Relaxed point defects in MgCd3S4 (P-43m)

Each is one defect in a periodic cell, named by the atoms that it adds and removes. Nearby atoms may have rearranged, and its site needn't be the most stable one. Unless it was free, the lattice is the bulk crystal's, which may come from another functional.

Bi in place of one S atom (BiCd18Mg6S23, charge +2, atomic moments summing to 0.7 μB), loosely relaxed in r2SCAN+rVV10:
48
Lattice="-5.7987 -5.7987 5.7987 -5.7987 5.7987 5.7987 -5.7987 0 -11.5974" pbc="T T T"
S -7.324 1.429 -7.195
S -10.151 -1.529 -7.028
Mg -5.77 0.019 -5.913
Cd -8.474 -3.006 -5.677
Mg -11.556 -0.029 -5.724
Cd -8.695 2.976 -5.663
Bi -10.612 -4.82 -4.844
S -7.048 -1.394 -4.395
S -10.149 1.414 -4.381
Cd -3.062 0.136 -3.106
Cd -8.565 0.037 -2.979
Cd -11.486 2.954 -2.909
Cd -14.492 0.101 -2.754
Cd -11.913 -2.544 -2.506
S -10.065 4.543 -1.561
S -10.027 -1.383 -1.458
S -4.162 -1.391 -1.365
S -12.823 1.412 -1.415
S -7.136 1.418 -1.411
S -16.039 -0.953 -0.895
Cd -8.689 2.964 -0.131
Cd -8.575 -2.868 0.005
Mg -11.394 0.044 0.003
Mg -5.723 -0.033 -0.047
S -10.258 -4.271 1.247
S -12.841 -1.376 1.355
S -7.125 -1.371 1.432
S -4.36 1.371 1.438
S -10.039 1.476 1.408
S -7.247 4.421 1.43
S -1.613 -1.583 1.521
Cd -6.098 2.611 2.633
Cd -14.244 0.163 2.781
Cd -11.548 -2.877 2.92
Cd -8.65 -0.002 2.915
Cd -11.412 2.962 2.913
Cd -5.795 -2.853 2.979
Cd -3.006 -0.08 2.999
S -7.387 -4.343 4.286
S -10.147 -1.385 4.394
S -12.865 1.494 4.386
S -7.189 1.431 4.503
Mg -6.895 5.086 5.159
Cd -8.736 -2.886 5.837
Mg -11.607 -0.047 5.777
Cd -8.888 2.655 5.969
S -7.289 -1.369 7.268
S -10.34 1.266 7.369

Bi in place of one S atom (BiCd36Mg12S47, charge -1), loosely relaxed in r2SCAN+rVV10:
96
Lattice="5.7987 11.5974 5.7987 5.7987 5.7987 -11.5974 -5.7987 11.5974 -5.7987" pbc="T T T"
Bi 1.3 18.753 -16.087
Cd 0.016 14.54 -14.499
Cd 2.968 17.394 -14.42
S 4.391 12.985 -13
S 1.418 15.951 -12.953
S 4.371 24.583 -13.018
S 4.454 18.836 -12.933
Cd 2.932 8.705 -11.578
Mg 5.796 11.57 -11.595
Cd 2.916 14.467 -11.588
Mg 0.006 17.422 -11.63
Mg 5.809 17.383 -11.576
Cd 2.897 20.323 -11.62
Mg 5.798 23.212 -11.593
S 4.322 10.264 -10.171
S 1.391 13.006 -10.215
S 7.198 12.994 -10.189
S -1.405 16.009 -10.225
S 4.394 15.978 -10.182
S 1.411 18.832 -10.203
S 7.181 18.833 -10.21
S 4.388 21.81 -10.185
S 7.203 24.623 -10.191
Cd 0.017 14.532 -8.757
Cd 2.934 5.834 -8.701
Cd -2.905 11.63 -8.66
Cd 2.837 11.635 -8.674
Cd 8.677 11.559 -8.712
Cd 5.775 14.466 -8.695
Cd 2.918 17.433 -8.724
Cd 5.801 20.325 -8.701
Cd 2.908 23.211 -8.689
Cd 8.688 23.205 -8.704
Cd 5.759 8.805 -8.607
S -1.347 13.038 -7.266
S 1.366 10.212 -7.198
S 4.349 13.025 -7.181
S 1.434 16.004 -7.249
S 7.189 15.964 -7.218
S 4.412 18.815 -7.214
S 1.413 21.801 -7.202
S 7.213 21.787 -7.208
S 4.392 24.617 -7.213
S 4.326 7.241 -7.141
S 7.194 10.291 -7.112
Mg 11.355 17.147 -6.038
Mg 0.044 17.427 -5.854
Cd -2.902 8.743 -5.779
Cd 2.837 8.738 -5.775
Mg -0.038 11.623 -5.786
Cd 8.605 14.395 -5.813
Cd 2.872 14.532 -5.777
Cd -2.816 14.6 -5.837
Mg 5.809 17.395 -5.8
Cd 2.939 20.331 -5.811
Mg 5.793 23.195 -5.815
Mg 5.733 11.633 -5.742
S 1.378 7.212 -4.4
S -1.361 10.155 -4.373
S 4.338 10.21 -4.353
S 1.384 13.033 -4.378
S 10.07 15.88 -4.4
S 4.39 16.004 -4.38
S -1.326 16.084 -4.394
S 1.467 18.79 -4.45
S 7.207 18.812 -4.394
S 4.39 21.811 -4.384
S 7.143 12.994 -4.324
Cd 2.918 5.837 -2.957
Cd -0.02 20.191 -2.983
Cd 0.018 2.906 -2.867
Cd 0.004 8.671 -2.875
Cd 5.808 8.733 -2.916
Cd 2.863 11.638 -2.868
Cd -0.034 14.523 -2.894
Cd 5.78 14.535 -2.853
Cd 2.903 17.412 -2.885
Cd 5.792 20.301 -2.904
S 1.421 4.466 -1.473
S 1.395 21.678 -1.524
S 4.407 7.225 -1.439
S 1.407 10.181 -1.393
S 4.379 13.019 -1.379
S 1.406 16.011 -1.406
S 7.211 16.014 -1.404
S 4.381 18.82 -1.403
Cd 2.894 8.667 -0.013
Mg 5.794 11.596 0.014
Cd 2.89 14.528 0.009
Cd 8.691 14.502 -0.004
Mg 5.781 17.4 -0.001
S 4.378 10.163 1.395
S 7.202 13.012 1.412
S 4.387 15.99 1.417
Cd 2.828 11.571 2.828
S 4.291 13 4.292

Bi in place of one S atom (BiCd36Mg12S47, atomic moments summing to 0.7 μB), relaxed in r2SCAN+rVV10:
96
Lattice="5.7987 11.5974 5.7987 5.7987 5.7987 -11.5974 -5.7987 11.5974 -5.7987" pbc="T T T"
Cd 2.904 11.622 -14.49
Cd 0.019 14.545 -14.498
Cd 2.895 23.155 -14.496
Cd 3.051 17.486 -14.342
S 4.412 12.986 -12.98
S 1.437 16.013 -12.998
S 4.383 24.584 -13.008
S 4.508 18.884 -12.886
Cd 2.898 8.717 -11.58
Mg -0.001 11.617 -11.6
Cd 2.923 14.503 -11.614
Mg 0.007 17.402 -11.585
Mg 5.816 23.218 -11.576
Cd 2.915 20.33 -11.55
S 4.389 10.185 -10.153
S 1.447 13.005 -10.231
S -1.402 15.995 -10.186
S 4.406 15.973 -10.175
S 1.418 18.814 -10.182
S 7.217 24.638 -10.176
S 4.404 21.83 -10.15
Cd 0.08 14.529 -8.771
Cd 0.013 8.712 -8.699
Cd -2.898 11.602 -8.7
Cd 2.89 11.61 -8.697
Cd 5.798 14.459 -8.69
Cd 2.925 17.41 -8.706
Cd 0.01 20.302 -8.688
Cd 5.812 20.324 -8.677
Cd 2.907 23.222 -8.66
Cd 5.677 8.726 -8.464
S -1.274 12.969 -7.329
S 1.41 10.2 -7.198
S 4.385 12.993 -7.187
S 1.442 15.989 -7.223
S 7.207 15.965 -7.221
S 4.413 18.81 -7.211
S 1.419 21.789 -7.196
S 7.217 21.815 -7.195
S 4.41 24.649 -7.203
S 4.27 7.171 -7.079
S 7.211 10.232 -7.128
Cd -2.654 14.53 -5.928
Cd 2.898 2.911 -5.788
Mg -0.004 5.821 -5.8
Cd -2.9 8.745 -5.777
Mg 0.015 11.605 -5.784
Cd 8.639 14.425 -5.802
Cd 2.908 14.502 -5.789
Mg 0.051 17.407 -5.819
Mg 5.812 17.388 -5.808
Cd 2.929 20.308 -5.805
Cd 2.83 8.729 -5.724
Mg 5.775 11.61 -5.748
Bi -4.514 12.989 -4.525
S 1.366 7.21 -4.354
S -1.399 10.213 -4.358
S 4.373 10.189 -4.358
S 1.421 13.015 -4.372
S 10.107 15.932 -4.402
S -1.332 16.035 -4.38
S 4.404 15.993 -4.383
S 1.458 18.796 -4.418
S 7.202 18.81 -4.398
S 4.402 21.796 -4.392
S 7.175 13 -4.338
Cd -0.008 20.215 -2.951
Cd 0.024 2.922 -2.906
Cd 2.901 5.815 -2.913
Cd -0.017 8.702 -2.872
Cd 2.898 11.61 -2.866
Cd 0.045 14.531 -2.881
Cd 5.785 14.509 -2.866
Cd 2.937 17.422 -2.891
Cd 8.683 17.404 -2.903
S 1.396 21.726 -1.488
S 1.451 4.386 -1.41
S 4.412 7.19 -1.415
S 1.422 10.174 -1.39
S 4.39 13.008 -1.373
S 1.443 16.035 -1.394
S 7.202 15.997 -1.395
S 4.395 18.852 -1.39
Mg 0.02 5.761 0.018
Cd 2.906 8.656 -0.004
Mg 0.037 11.566 0.039
Mg 5.801 11.585 0.019
Cd 2.918 14.528 0.01
S 1.419 7.183 1.419
S 4.381 10.159 1.404
S 1.388 13.047 1.387
S 7.21 13.009 1.41
S 4.402 16.018 1.418
Cd 2.816 11.57 2.805
S 4.254 13.053 4.248
Mg 5.477 11.393 5.474

Cu in place of one Cd atom (Cd17CuMg6S24, charge +3), loosely relaxed in r2SCAN+rVV10:
48
Lattice="-5.7987 -5.7987 5.7987 -5.7987 5.7987 5.7987 -5.7987 0 -11.5974" pbc="T T T"
S -7.198 -1.343 -10.117
S -7.305 1.412 -7.12
S -10.256 4.441 -7.109
Cd -8.472 -2.802 -6.097
Mg -5.763 0.025 -5.793
Mg -11.517 -0.109 -5.737
Cd -8.811 2.935 -5.743
S -10.058 -4.225 -4.452
S -7.12 -1.485 -4.411
S -13.055 -1.506 -4.304
S -10.203 1.359 -4.322
S -4.474 1.462 -4.327
S -10.619 -2.418 -3.648
Cd -8.332 0.267 -3.177
Cd -2.939 0.002 -2.861
Cd -11.548 2.962 -2.923
Cu -12.507 -2.941 -2.786
Cd -14.598 0.011 -2.796
S -12.868 1.309 -1.493
S -7.204 1.437 -1.35
S -10.203 4.397 -1.369
S -4.328 -1.385 -1.301
Mg -5.785 0.008 0.035
Mg -0.142 0.046 -0.024
Cd -8.684 2.949 0.045
Cd -8.416 -3.196 0.354
Mg -11.846 0.292 0.395
S -7.215 -1.366 1.442
S -13.102 -1.4 1.488
S -10.095 1.426 1.493
S -4.467 1.458 1.475
S -7.222 4.431 1.461
Cd -5.761 -2.894 2.868
Cd -2.971 0.036 2.879
Cd -11.595 -2.801 3.006
Cd -8.619 0.029 3.015
Cd -5.872 2.926 2.982
Cd -11.459 2.958 2.989
Cd -14.506 0.012 3.065
S -7.227 -4.32 4.356
S -10.151 -1.362 4.442
S -4.374 -1.43 4.362
S -12.945 1.437 4.394
S -7.13 1.367 4.528
Cd -8.812 -3.003 5.762
Mg -11.573 -0.014 5.853
Cd -8.62 2.899 5.858
S -10.138 1.399 7.223

Cu in place of one Cd atom (Cd17CuMg6S24, charge +2, atomic moments summing to 0.8 μB), relaxed in r2SCAN+rVV10:
48
Lattice="-5.7987 -5.7987 5.7987 -5.7987 5.7987 5.7987 -5.7987 0 -11.5974" pbc="T T T"
Cd -8.59 0.114 -8.771
S -7.164 1.483 -7.18
S -10.24 4.377 -7.093
Cd -8.647 -2.721 -5.862
Mg -11.36 -0.04 -5.904
Mg -5.845 0.013 -5.742
Cd -8.689 2.878 -5.72
S -10.786 -3.756 -4.62
S -12.167 -2.191 -4.587
S -10.185 1.371 -4.356
S -4.439 1.435 -4.39
S -12.981 4.402 -4.393
S -7.228 -1.4 -4.316
Cd -2.972 -0.063 -3
Cd -11.604 2.883 -2.935
Cd -8.74 -0.031 -2.819
Cu -11.737 -2.848 -2.483
Cd -14.831 0.312 -2.544
S -10.357 -1.428 -1.45
S -4.374 -1.41 -1.393
S -7.23 1.418 -1.409
S -7.185 -4.338 -1.306
S -13.005 1.437 -1.349
S -10.275 4.344 -1.345
Mg -0.187 0.038 -0.086
Cd -8.814 -2.866 -0.015
Mg -5.785 0.033 -0.015
Cd -8.732 2.823 0.049
Mg -11.619 -0.003 0.071
S -7.274 -1.359 1.316
S -4.369 1.465 1.41
S -7.212 4.34 1.397
S -13.053 -1.384 1.473
S -10.208 1.376 1.471
Cd -5.819 -2.829 2.717
Cd -11.579 -2.893 2.95
Cd -8.664 0.001 2.925
Cd -11.584 2.896 2.928
Cd -5.824 2.888 2.924
Cd -14.254 -0.276 3.316
S -7.215 -4.392 4.16
S -4.298 -1.396 4.173
S -10.136 -1.4 4.438
S -7.141 1.329 4.454
Cd -8.703 -3.054 5.653
Cd -8.625 2.917 5.747
Mg -11.573 -0.027 5.856
S -10.114 1.412 7.16

Cu in place of one Cd atom (Cd35CuMg12S48, charge -1), relaxed in r2SCAN+rVV10:
96
Lattice="5.7987 11.5974 5.7987 5.7987 5.7987 -11.5974 -5.7987 11.5974 -5.7987" pbc="T T T"
S 1.278 18.916 -15.877
Cd 2.902 11.591 -14.478
Cd 0 14.503 -14.494
Cd 2.823 17.469 -14.543
S 1.42 15.977 -13.005
S 4.377 18.801 -13.007
S 4.367 24.58 -13.013
Mg -0.008 17.448 -11.657
Cd 2.819 20.336 -11.684
Mg 0.014 11.586 -11.587
Cd -2.887 14.506 -11.601
Cd 2.899 14.487 -11.598
Mg 5.784 17.402 -11.604
Mg 5.781 23.182 -11.598
Mg 5.806 5.853 -11.532
Cd 2.974 8.74 -11.512
Mg 5.784 11.536 -11.536
S 1.423 12.989 -10.17
S -1.386 16.005 -10.208
S 4.388 15.99 -10.184
S 1.412 18.805 -10.192
S 4.368 21.761 -10.206
S 7.202 24.588 -10.186
S 4.52 10.078 -10.068
Cd 2.978 5.876 -8.65
Cd 0.025 8.703 -8.688
Cu 5.8 8.696 -8.704
Cd 2.974 11.527 -8.731
Cd 8.618 11.523 -8.659
Cd -2.907 11.602 -8.673
Cd -0.001 14.491 -8.701
Cd 5.797 14.494 -8.697
Cd 2.891 17.407 -8.705
Cd 8.698 17.409 -8.688
Cd 5.795 20.308 -8.697
Cd 2.897 23.186 -8.713
S 4.525 7.321 -7.317
S 7.074 10.076 -7.325
S 1.419 10.198 -7.195
S -1.421 13.021 -7.188
S 4.39 13.01 -7.201
S 1.408 15.995 -7.205
S 7.206 15.989 -7.207
S 4.389 18.806 -7.201
S 10.185 18.805 -7.203
S 1.405 21.782 -7.207
S 7.223 21.763 -7.189
S 4.394 24.585 -7.207
Cd 2.974 8.655 -5.873
Mg 5.815 11.538 -5.857
Mg 0.015 5.8 -5.803
Cd -2.909 8.708 -5.787
Mg -0.005 11.593 -5.794
Cd 2.904 14.495 -5.806
Cd 8.698 14.491 -5.796
Mg -0.012 17.391 -5.789
Mg 5.809 17.403 -5.791
Cd 2.897 20.296 -5.792
Cd -2.973 14.452 -5.725
S 1.425 7.223 -4.408
S -1.427 10.199 -4.37
S 4.387 10.191 -4.39
S 1.409 13.012 -4.389
S 7.191 12.981 -4.412
S -1.424 15.99 -4.391
S 4.39 15.991 -4.387
S 10.177 15.978 -4.39
S 1.399 18.812 -4.379
S 7.215 18.804 -4.386
S 4.383 21.786 -4.373
Cd 0.005 2.904 -2.881
Cd 2.9 5.798 -2.908
Cd -0.005 8.689 -2.902
Cd 5.795 8.693 -2.913
Cd 2.902 11.59 -2.909
Cd -0.026 14.491 -2.905
Cd 5.82 14.498 -2.907
Cd 2.898 17.398 -2.895
Cd -0.02 20.296 -2.873
S 1.423 4.398 -1.41
S -1.389 7.185 -1.389
S 4.39 7.211 -1.405
S 1.406 10.193 -1.409
S 4.396 13.009 -1.412
S 1.403 15.981 -1.415
S 7.229 16 -1.426
S 4.387 18.811 -1.403
S 1.382 21.802 -1.382
Cd 2.887 8.693 0.005
Mg 5.799 11.596 0.003
Cd 2.9 14.499 -0.003
S 1.409 7.21 1.408
S 4.384 10.192 1.412
S 1.405 13.009 1.405
S 7.211 13.011 1.407
S 4.395 15.988 1.406

Cu in place of one Cd atom (Cd35CuMg12S48, charge +1, atomic moments summing to 1.5 μB), relaxed in r2SCAN+rVV10:
96
Lattice="5.7987 11.5974 5.7987 5.7987 5.7987 -11.5974 -5.7987 11.5974 -5.7987" pbc="T T T"
S 1.262 18.963 -15.836
Cd 2.844 17.454 -14.484
S 1.409 15.98 -13.008
S 4.381 18.817 -13.009
S 4.343 24.566 -13.014
Mg 5.777 5.858 -11.563
Cd 2.922 8.713 -11.6
Mg 0.009 11.591 -11.592
Mg 5.795 11.574 -11.586
Cd -2.888 14.505 -11.61
Cd 2.902 14.496 -11.594
Mg 0.03 17.431 -11.614
Mg 5.791 17.403 -11.598
Cd 2.875 20.295 -11.6
S 1.432 12.983 -10.17
S 7.189 12.997 -10.175
S -1.395 16.011 -10.213
S 4.381 15.997 -10.186
S 1.409 18.814 -10.165
S 4.371 21.781 -10.2
S 4.499 10.068 -10.103
Cd 2.965 5.868 -8.714
Cu 5.758 8.738 -8.712
Cd 8.638 11.546 -8.697
Cd 2.942 11.56 -8.701
Cd -0.003 14.496 -8.701
Cd 5.794 14.519 -8.698
Cd 2.902 17.403 -8.681
Cd -0.001 20.298 -8.667
Cd 5.797 20.303 -8.7
Cd 2.897 23.198 -8.696
Cd 5.803 26.081 -8.698
S 4.557 7.348 -7.32
S 7.083 10.01 -7.321
S 1.414 10.188 -7.215
S -1.452 13.02 -7.186
S 4.404 12.997 -7.217
S 1.406 15.98 -7.203
S 7.212 15.999 -7.207
S 4.395 18.816 -7.199
S 1.413 21.794 -7.199
S 7.223 21.787 -7.208
S 4.398 24.595 -7.206
Mg 0.019 5.812 -5.823
Cd -2.911 8.707 -5.798
Cd 2.943 8.716 -5.829
Mg 5.788 11.545 -5.83
Mg -0.009 11.605 -5.794
Cd -2.945 14.513 -5.77
Cd 2.907 14.495 -5.801
Cd 8.693 14.503 -5.802
Mg -0.004 17.394 -5.788
Mg 5.806 17.409 -5.797
Cd 2.892 20.296 -5.793
S 1.435 7.235 -4.42
S -1.457 10.227 -4.373
S 4.393 10.183 -4.373
S 1.416 13.005 -4.392
S 7.206 12.974 -4.427
S -1.424 15.978 -4.374
S 4.4 15.99 -4.393
S 10.195 15.987 -4.389
S 1.395 18.815 -4.373
S 7.224 18.829 -4.386
S 4.38 21.795 -4.387
Cd 2.906 5.812 -2.907
Cd -0.012 8.714 -2.907
Cd 2.904 11.613 -2.883
Cd 0.014 14.497 -2.895
Cd 5.833 14.508 -2.919
Cd 2.901 17.399 -2.904
Cd -0.023 20.296 -2.874
Cd 5.784 20.302 -2.903
Cd 2.879 23.196 -2.905
S 1.403 4.394 -1.425
S -1.4 7.199 -1.407
S 4.379 7.206 -1.392
S 1.407 10.192 -1.408
S 4.416 13.028 -1.418
S 1.415 15.99 -1.413
S 7.265 16.03 -1.446
S 4.382 18.816 -1.408
S 1.38 21.819 -1.376
Cd 2.887 8.698 0.011
Mg 5.795 11.598 0.001
Cd 2.908 14.504 -0.006
Mg -0.008 17.385 -0.008
S 4.384 10.188 1.417
S 1.406 13.021 1.398
S 7.213 13.017 1.39
S 4.402 16.008 1.386
S 1.401 18.799 1.398
Cd 2.887 11.609 2.887
Cd 5.797 14.507 2.869
Cd 2.904 17.4 2.886
S 4.39 13.023 4.372

Cu in place of one Cd atom (Cd35CuMg12S48, atomic moments summing to 0.8 μB), relaxed in r2SCAN+rVV10:
96
Lattice="5.7987 11.5974 5.7987 5.7987 5.7987 -11.5974 -5.7987 11.5974 -5.7987" pbc="T T T"
S 1.216 18.903 -15.891
Cd 2.807 17.454 -14.517
S 1.412 15.963 -13.007
S 4.345 18.822 -13.02
S 4.339 24.56 -13.02
Mg 5.777 5.812 -11.586
Mg 0.019 11.58 -11.586
Mg 5.808 11.587 -11.586
Cd -2.882 14.496 -11.61
Cd 2.907 14.486 -11.59
Mg 0.027 17.406 -11.611
Mg 5.771 17.418 -11.609
Cd 2.811 20.317 -11.649
Mg 5.777 23.178 -11.609
Cd 2.986 8.723 -11.549
S 1.442 12.971 -10.162
S 7.198 13.03 -10.194
S -1.391 15.992 -10.202
S 4.382 16.001 -10.186
S 1.407 18.806 -10.17
S 4.353 21.766 -10.216
S 4.561 10.098 -10.092
Cd 2.998 5.862 -8.687
Cd 0.021 8.706 -8.687
Cu 5.797 8.708 -8.698
Cd 2.987 11.55 -8.705
Cd 8.601 11.545 -8.686
Cd -2.908 11.599 -8.69
Cd -0.001 14.477 -8.686
Cd 5.798 14.52 -8.694
Cd 2.903 17.407 -8.679
Cd 8.688 17.411 -8.706
Cd 0.004 20.3 -8.679
Cd 5.796 20.315 -8.697
Cd 2.899 23.187 -8.702
Cd 5.801 26.075 -8.701
S 4.584 7.31 -7.302
S 7.026 10.092 -7.3
S 1.438 10.194 -7.205
S -1.45 13.019 -7.17
S 4.394 13.032 -7.196
S 1.397 15.995 -7.201
S 7.212 16.003 -7.204
S 4.402 18.815 -7.191
S 1.417 21.787 -7.194
S 7.245 21.77 -7.185
S 4.403 24.579 -7.205
Cd 2.993 8.697 -5.853
Mg 0.024 5.813 -5.814
Mg 0.001 11.599 -5.797
Mg 5.786 11.588 -5.81
Cd 2.899 14.515 -5.79
Cd 8.69 14.492 -5.806
Mg -0.024 17.388 -5.779
Mg 5.824 17.418 -5.779
Cd 2.902 20.295 -5.781
Cd -2.992 14.483 -5.748
S 1.448 7.243 -4.43
S -1.454 10.226 -4.383
S 4.393 10.2 -4.366
S 1.408 13.017 -4.388
S 7.206 12.994 -4.399
S -1.456 15.979 -4.378
S 4.401 16.004 -4.382
S 10.19 15.966 -4.394
S 1.395 18.807 -4.38
S 7.251 18.828 -4.375
S 4.394 21.787 -4.371
Cd 2.91 5.81 -2.915
Cd -0.006 8.716 -2.924
Cd 2.897 11.616 -2.889
Cd -0.02 14.498 -2.905
Cd 5.832 14.521 -2.898
Cd 2.9 17.406 -2.893
Cd -0.029 20.283 -2.882
S 1.41 4.402 -1.43
S -1.395 7.201 -1.412
S 4.385 7.212 -1.399
S 1.395 10.203 -1.41
S 4.409 13.028 -1.411
S 1.402 15.986 -1.422
S 7.268 16.029 -1.427
S 4.393 18.819 -1.405
S 1.39 21.791 -1.398
Cd 2.895 8.715 -0.002
Mg 5.801 11.602 0.001
Cd 2.898 14.507 -0.008
Cd 2.889 20.298 0.006
S 4.389 10.198 1.414
S 1.398 13.021 1.397
S 7.217 13.014 1.398
S 4.402 16.001 1.387
S 1.399 18.782 1.398
Cd 5.8 14.505 2.881
Cd 2.905 17.391 2.897
S 4.394 13.012 4.371
